Relaxed surfaces of TlCuZn12S14 (R3)

Miller indices refer to the conventional cell with roughly a = 10.1 Å, c = 18.8 Å. A slab's termination, or an adsorbate's site, needn't be the most stable one. Unless it was free, the lattice is the bulk crystal's, which may come from another functional.

A (3-2-18) slab (6 Cu, 84 S, 6 Tl and 72 Zn atoms), relaxed in r2SCAN with the first 56 atoms held:
168
Lattice="13.2813 0 0 2.2114 21.9122 0 0 0 24.2929" pbc="T T F"
S 5.45 10.244 11.034
Zn 7.784 6.185 11.136
Zn 10.037 9.399 11.125
Zn 14.381 15.642 11.085
S 12.191 19.552 11.147
Zn 3.347 0.09 11.199
S 12.163 0.603 11.178
S 5.527 0.819 11.167
Cu 5.535 3.129 11.175
Tl 12.167 3.135 11.19
S 7.717 3.889 11.179
S 1.278 3.968 11.188
Zn 1.101 6.333 11.216
S 3.325 7.061 11.202
S 9.955 7.058 11.194
Zn 3.241 9.396 11.202
S 12.201 10.168 11.205
Zn 5.497 12.618 11.156
S 7.733 13.293 11.203
S 14.38 13.303 11.199
S 3.301 16.44 11.19
S 9.935 16.45 11.185
Zn 3.224 18.782 11.165
Zn 12.094 21.845 11.198
Zn 12.193 12.466 11.254
Zn 7.748 15.632 11.258
Zn 10.029 18.784 11.256
S 5.438 19.631 11.341
Zn 4.502 15.66 13.042
S 13.196 16.505 12.952
Zn 8.846 21.903 13.002
S 2.188 0.799 13.103
S 8.836 0.789 13.108
Zn 8.759 3.13 13.083
S 4.444 3.9 13.064
Zn 4.347 6.194 13.116
Zn 11.093 6.35 13.116
S 6.629 6.864 13.096
S 13.273 7.08 13.085
Tl 6.632 9.396 13.108
Cu 13.282 9.39 13.092
S 2.182 10.15 13.096
S 9.024 10.229 13.105
Zn 2.249 12.446 13.053
Zn 8.847 12.594 13.133
S 4.421 13.319 13.111
S 11.071 13.322 13.119
Zn 10.987 15.656 13.119
S 6.666 16.429 13.122
Zn 13.243 18.879 13.074
S 2.198 19.554 13.12
S 8.846 19.564 13.117
Zn 2.283 3.132 13.173
Zn 6.658 18.727 13.171
Zn 2.213 21.893 13.175
S 10.973 3.98 13.258
S 12.293 19.55 7.1
S 5.445 19.649 7.134
S 1.153 3.889 7.243
S 12.188 9.941 7.217
S 5.555 10.157 7.19
S 7.804 13.214 7.207
S 14.618 13.359 7.236
S 12.224 0.73 7.266
S 5.584 0.778 7.276
S 7.753 3.871 7.264
S 3.348 7.012 7.279
S 9.949 6.989 7.252
S 3.399 16.438 7.253
S 10.051 16.408 7.269
Zn 12.484 2.899 7.714
Tl 12.428 12.348 7.734
Zn 8.127 15.339 7.728
Zn 7.966 6.037 7.819
Zn 1.397 6.058 7.808
Zn 10.132 9.146 7.814
Zn 3.64 9.197 7.775
Cu 5.871 12.272 7.82
Zn 14.684 15.577 7.828
Zn 3.493 18.619 7.797
Zn 10.429 18.579 7.76
Zn 12.462 21.644 7.804
Zn 5.8 21.82 7.783
Zn 5.776 2.961 7.874
Zn 2.268 3.161 9.136
S 10.974 3.973 9.099
Zn 6.589 9.419 9.051
Cu 13.145 18.871 9.117
Zn 2.22 21.847 9.147
Zn 6.619 0.1 9.237
Zn 8.739 3.137 9.223
Zn 4.391 6.264 9.21
Zn 11.01 6.332 9.203
Zn 8.673 12.535 9.173
S 4.447 13.312 9.227
Zn 4.342 15.612 9.212
Zn 11.07 15.741 9.229
Tl 6.636 18.797 9.213
S 2.176 0.821 9.303
S 8.857 0.799 9.287
S 4.405 3.954 9.343
S 13.239 7.037 9.29
S 6.605 7.072 9.317
Zn 13.263 9.373 9.295
S 2.167 10.195 9.256
S 8.806 10.189 9.304
Zn 2.295 12.538 9.284
S 6.632 16.265 9.258
S 13.25 16.519 9.267
S 2.112 19.551 9.293
S 9.029 19.637 9.28
S 10.934 13.372 9.445
S 5.408 0.86 14.852
S 12.142 10.195 14.94
Zn 10.047 0.044 15.01
S 12.207 0.79 15.047
S 1.102 3.93 15.021
S 7.696 3.909 15.022
Zn 1.048 6.282 15.023
S 3.281 7.063 14.996
S 9.917 7.081 15.013
S 14.346 13.155 14.995
S 7.715 13.377 14.995
S 9.841 16.412 14.977
S 3.487 16.529 14.999
Zn 9.965 18.702 15.022
S 5.535 19.583 15.031
S 12.128 19.606 15.011
Zn 3.15 0.026 15.134
Zn 5.428 3.236 15.057
Zn 7.74 6.245 15.132
Zn 3.201 9.399 15.052
Zn 12.06 12.486 15.116
Zn 5.543 12.613 15.09
Tl 14.378 15.696 15.104
Zn 12.217 3.087 15.171
Zn 9.999 9.419 15.176
S 5.434 10.234 15.191
Cu 7.59 15.72 15.15
Zn 3.274 18.931 15.152
Zn 13.527 9.203 16.403
Zn 2.507 2.887 16.528
Zn 9.188 3.023 16.469
Zn 4.679 6.067 16.487
Zn 11.376 6.089 16.469
Zn 2.537 12.252 16.514
Zn 9.082 12.351 16.47
Zn 4.839 15.441 16.524
Zn 11.2 15.456 16.488
Zn 6.84 18.428 16.481
Zn 13.572 18.694 16.541
Cu 2.571 21.669 16.463
Zn 6.944 9.184 16.586
Tl 9.097 21.716 16.557
S 4.476 3.9 17.047
S 6.669 7.001 17.03
S 13.338 7.031 16.987
S 2.229 10.098 17.033
S 4.459 13.276 17.031
S 11.073 13.282 17.044
S 2.266 0.747 17.077
S 9.084 0.823 17.059
S 11.14 3.925 17.058
S 8.894 10.17 17.06
S 8.896 19.315 17.058
S 2.256 19.542 17.078
S 6.742 16.345 17.191
S 13.139 16.503 17.153

A (14-50) slab (6 Cu, 84 S, 6 Tl and 72 Zn atoms), relaxed in r2SCAN with the first 56 atoms held:
168
Lattice="16.7115 0 0 -7.0402 17.4181 0 0 0 24.2814" pbc="T T F"
S 0.11 5.884 11.034
Zn 6.124 2.526 11.121
Zn 0.927 3.658 11.126
Zn 12.229 4.965 11.12
Zn 1.834 7.518 11.136
Zn 13.171 8.726 11.089
S 4.403 0.948 11.194
Cu 11.439 1.231 11.178
S 15.821 2.183 11.183
S 10.572 3.376 11.178
S 5.252 4.651 11.152
Zn 7.019 6.12 11.188
S 11.428 7.163 11.168
S 6.02 8.273 11.168
S 0.882 9.654 11.182
Tl 7.912 9.957 11.178
S 12.289 10.89 11.179
Zn 2.702 11.13 11.218
S 6.963 12.306 11.178
Zn -2.697 12.47 11.219
Zn 8.86 13.739 11.211
S -3.527 14.612 11.215
Zn 3.55 14.995 11.192
S 7.916 15.878 11.16
Zn -1.837 16.169 11.233
S 2.67 17.117 11.166
Zn 16.695 0.016 11.278
S 1.853 13.343 11.331
Zn 2.994 1.233 13.037
S 7.587 2.152 12.951
Zn 3.937 4.994 13.006
Zn 6.561 16.212 13.038
Zn 1.364 17.343 13.043
S 12.729 0.919 13.069
Zn 14.496 2.387 13.105
S 2.194 3.43 13.085
Zn 9.311 3.786 13.052
S 13.497 4.541 13.085
S 8.359 5.922 13.098
Tl -1.322 6.225 13.095
S 3.054 7.158 13.096
Zn 10.179 7.397 13.135
S -2.272 8.573 13.095
Zn 4.78 8.737 13.136
Zn -0.374 10.006 13.128
S 3.949 10.88 13.132
Zn 11.027 11.262 13.109
S -1.318 12.145 13.077
Zn 5.64 12.437 13.149
S 10.147 13.385 13.083
S 4.84 14.634 13.111
Cu -4.835 14.917 13.095
S -0.454 15.869 13.1
S -5.702 17.061 13.095
S 9.33 9.611 13.248
Zn 0.421 13.701 13.194
S 5.204 4.699 7.11
S 1.872 13.351 7.123
S 4.307 1.01 7.248
S -0.979 2.428 7.224
S -0.051 5.969 7.217
S 11.385 7.155 7.202
S 6.081 8.369 7.239
S 12.234 10.862 7.178
S 6.964 12.112 7.242
S -3.6 14.671 7.235
S 7.742 15.703 7.209
S 10.483 3.399 7.3
S 0.823 9.661 7.253
S 2.593 17.151 7.281
Tl 16.378 0.111 7.707
Zn 7.548 9.975 7.707
Zn -3.104 12.51 7.682
Zn 5.789 2.672 7.77
Zn 0.649 3.942 7.846
Zn 11.917 5.077 7.755
Zn 6.654 6.227 7.799
Zn 1.455 7.555 7.812
Cu 12.774 8.787 7.808
Zn 2.354 11.197 7.766
Zn 8.497 13.635 7.833
Zn 3.233 15.076 7.765
Zn -2.183 16.327 7.76
Zn 11.123 1.34 7.905
Cu 4.128 4.942 9.117
Zn -1.358 6.282 9.105
Zn 10.213 7.379 9.121
Zn 4.791 8.633 9.125
S 9.335 9.61 9.1
Zn 11.134 11.163 9.13
Zn 8.441 0.082 9.242
Zn 3.151 1.32 9.214
Zn 9.269 3.751 9.247
S -2.224 8.4 9.228
Zn -0.435 9.84 9.203
S -1.451 12.002 9.241
Zn 5.708 12.431 9.154
Tl 0.436 13.671 9.206
Zn -4.732 14.855 9.25
Zn 6.571 16.18 9.24
S 12.827 0.915 9.319
S 7.479 2.207 9.257
Zn 14.463 2.541 9.262
S 2.294 3.457 9.281
S 13.639 4.694 9.269
S 8.359 5.918 9.297
S 3.116 7.07 9.26
S 4 10.859 9.287
S 10.165 13.35 9.306
S 4.855 14.604 9.283
S -0.483 16.038 9.279
S -5.603 17.076 9.418
S -3.483 14.585 14.936
S 8.041 15.818 14.851
S 4.308 0.801 14.984
Zn 11.444 1.291 14.969
S -0.833 2.163 14.989
S 10.56 3.434 15.007
S 5.259 4.849 14.975
S 6.158 8.42 14.994
S 0.953 9.678 14.985
S -4.391 10.913 15.023
S 7.038 12.112 14.982
S 1.792 13.271 15.009
Zn 8.88 13.574 15.023
Zn 3.432 14.859 15.01
S 2.694 17.091 14.981
Zn -6.924 17.416 15.032
Tl 6.198 2.504 15.083
Zn 0.955 3.685 15.078
Zn 12.269 5.043 15.121
Zn 7.203 6.323 15.132
S 11.426 7.162 15.057
Zn 1.814 7.55 15.09
Zn 13.116 8.724 15.146
Zn -2.614 12.441 15.089
Zn -1.733 16.053 15.098
S 0.1 5.882 15.19
Zn 7.944 9.92 15.233
Cu 2.791 11.131 15.154
Zn 14.229 2.667 16.442
Zn -0.736 10.04 16.44
Zn 5.318 12.325 16.444
Zn -5.155 14.97 16.381
Zn 2.679 1.286 16.52
Zn 3.577 5.107 16.506
Cu 9.697 7.569 16.463
Zn 4.481 8.838 16.498
Zn 10.595 11.262 16.521
Zn 0.122 13.721 16.472
Tl 6.248 16.223 16.545
Zn 1.04 17.402 16.503
Zn 8.94 3.907 16.554
Zn -1.696 6.359 16.571
S 12.639 1.14 17.046
S 2.176 3.414 17.03
S 13.562 4.707 17.033
S 3.005 7.196 17.04
S -2.254 8.463 17.025
S -1.368 12.128 17.016
S 10.044 13.416 16.994
S 4.619 14.459 17.039
S -0.472 15.847 17.03
S -5.805 17.068 17.015
S 8.287 5.943 17.081
S 9.183 9.647 17.094
S 7.593 2.119 17.161
S 3.852 10.861 17.171

A (02-21) slab (3 Cu, 42 S, 3 Tl and 36 Zn atoms), relaxed in r2SCAN with the first 30 atoms held:
84
Lattice="10.143 0 0 -5.0715 12.8624 0 0 0 27.0821" pbc="T T F"
S 7.207 2.853 11.329
Zn 2.968 6.863 11.477
S 5.072 5.954 11.619
Zn 0.72 10.007 11.799
S 2.897 9.154 11.947
Zn 3.671 0.339 11.991
S 0.744 12.302 12.247
Zn 1.529 3.462 12.284
S 3.638 2.577 12.512
Zn -0.72 6.607 12.691
S 1.442 5.733 12.838
Zn -2.844 9.633 12.908
Tl 0 0.004 13.235
S -0.702 8.85 13.187
Zn 7.895 3.178 13.498
S -2.731 11.932 13.489
S 0 2.471 13.812
Zn 5.824 6.33 13.756
S 7.957 5.439 14.093
Zn 3.596 9.337 14.177
S 5.804 8.585 14.379
Zn 1.352 12.591 14.485
Zn 4.319 2.784 14.697
S 3.503 11.628 14.791
S 6.513 2.012 14.988
S 4.3 5.119 15.121
Zn 2.121 6.054 15.054
Cu 0 9.133 15.37
S 2.136 8.285 15.605
Zn -2.104 12.295 15.753
S 0.092 0.595 7.164
Zn 8.381 1.638 7.613
S 8.084 3.861 7.679
S 5.937 6.941 7.949
Tl -0.559 7.097 7.872
Zn 6.056 4.71 8.08
S 3.727 9.984 8.188
Zn 3.87 7.726 8.359
S 6.611 0.297 8.52
Zn 1.722 10.856 8.628
S 4.341 3.405 8.773
Zn 4.592 1.189 8.903
Zn 2.368 4.374 9.249
S 2.141 6.585 9.229
Zn 0.696 0.901 9.27
S 0.03 9.675 9.518
S 2.872 0.028 9.783
Zn -1.957 10.64 9.794
Zn -1.474 4.052 9.951
S 0.715 3.112 10.125
Zn 6.554 7.071 10.219
Zn 4.328 10.238 10.416
S -1.444 6.289 10.487
S -3.625 9.422 10.714
Zn 7.263 0.62 10.835
S 4.349 12.563 10.814
Cu 5.063 3.702 11.069
S 0.018 11.366 15.915
Zn 0.765 2.559 16.063
S 2.911 1.706 16.21
Zn -1.504 5.661 16.335
S 0.705 4.852 16.472
Zn 6.505 8.839 16.632
S -1.472 7.968 16.71
Zn 4.29 11.948 17.045
S -3.625 11.144 17.086
S 9.338 1.409 17.305
Zn 7.128 2.288 17.275
Tl 5.127 5.432 17.656
S 7.44 4.493 17.891
Zn 2.908 8.626 17.889
S 5.101 7.89 18.162
Zn 0.795 11.706 18.231
Zn 1.76 5.428 18.414
S 2.913 10.852 18.436
Zn 3.632 1.948 18.536
S 5.769 1.11 18.636
Zn -0.339 8.546 18.591
Cu 0.539 1.223 18.937
Zn -2.464 11.668 19.024
S 3.496 4.197 19.145
S 1.478 7.444 19.308
S -0.655 10.508 19.611
S 2.277 0.78 20.037

A (11-20) slab (3 Cu, 42 S, 3 Tl and 36 Zn atoms), relaxed in r2SCAN with the first 39 atoms held:
84
Lattice="8.5738 0 0 -3.4256 12.8319 0 0 0 29.6146" pbc="T T F"
Zn 0.815 3.748 11.55
S 2.581 5.28 11.574
Zn -0.773 10.026 11.582
S 0.871 11.69 11.563
Zn 1.716 7.364 12.182
S 5.166 2.516 12.272
S 3.443 8.939 12.272
Zn 3.475 0.903 12.359
Zn 4.34 4.597 12.951
S 5.998 6.187 12.966
Zn 2.512 10.939 13.058
S 4.215 12.589 13.17
S 0.002 3.45 13.727
Zn 5.197 8.23 13.653
S -1.713 9.873 13.716
Zn 6.825 1.9 13.798
S 0.728 7.149 14.333
Zn -0.952 5.474 14.426
S 2.593 0.659 14.468
Zn -2.511 11.923 14.501
Zn 1.683 2.656 15.149
S 3.496 4.189 15.13
Zn -0.003 9.24 15.182
S 1.694 10.789 15.2
S 5.966 1.57 15.902
Tl 2.577 6.419 15.902
S 4.427 8.149 15.902
Cu 0.851 12.822 15.902
S 6.87 5.274 16.634
Zn 3.389 10.164 16.621
S 5.155 11.696 16.646
Zn 5.226 3.61 16.654
Zn 7.715 0.948 17.253
S 0.869 2.523 17.343
S -0.833 8.932 17.343
Zn 6.049 7.319 17.43
Zn -1.66 11.013 18.022
S -0.002 12.603 18.037
Zn -0.062 4.523 18.129
S -0.734 8.974 7.067
S 1.786 6.264 7.772
S 0.052 12.628 7.798
Zn 6.361 7.88 8.145
Zn -1.197 10.865 8.244
S 4.287 3.467 8.499
S 2.679 9.948 8.507
Zn 1.059 8.364 8.589
Zn 0.229 5.272 8.813
Zn 3.038 1.667 8.92
S 6.744 0.767 9.097
Zn 3.344 5.384 9.3
Zn 1.725 11.883 9.3
S 5.02 7.035 9.569
Zn 5.839 2.695 10.003
Zn 4.101 9.152 10.06
S -2.533 10.612 10.092
S -1.01 4.315 10.261
S 0.031 8.018 10.741
Tl 8.409 0.046 10.757
Cu -1.672 6.489 10.825
S 1.797 1.709 10.854
S 1.67 6.12 18.251
S 2.561 9.818 18.703
S 4.257 3.463 18.78
Zn 0.837 8.245 18.782
Zn 2.505 1.725 18.904
Zn 1.738 11.909 19.384
S 6.896 0.606 19.474
S 5.059 7.208 19.538
Zn 6.173 2.694 19.701
Zn 3.54 5.492 19.679
Zn 4.31 9.343 20.173
S -0.885 4.291 20.33
Cu -1.662 6.345 20.333
S -2.494 10.842 20.264
S -0.15 7.876 20.903
S 2.008 1.745 21.12
Zn -0.559 10.073 21.059
Zn 1.226 3.809 21.188
Zn 1.893 7.51 21.744
S 1.389 11.085 21.724
S 2.694 5.437 21.839
Tl 8.398 0.174 22.011
S 2.831 9.576 22.147
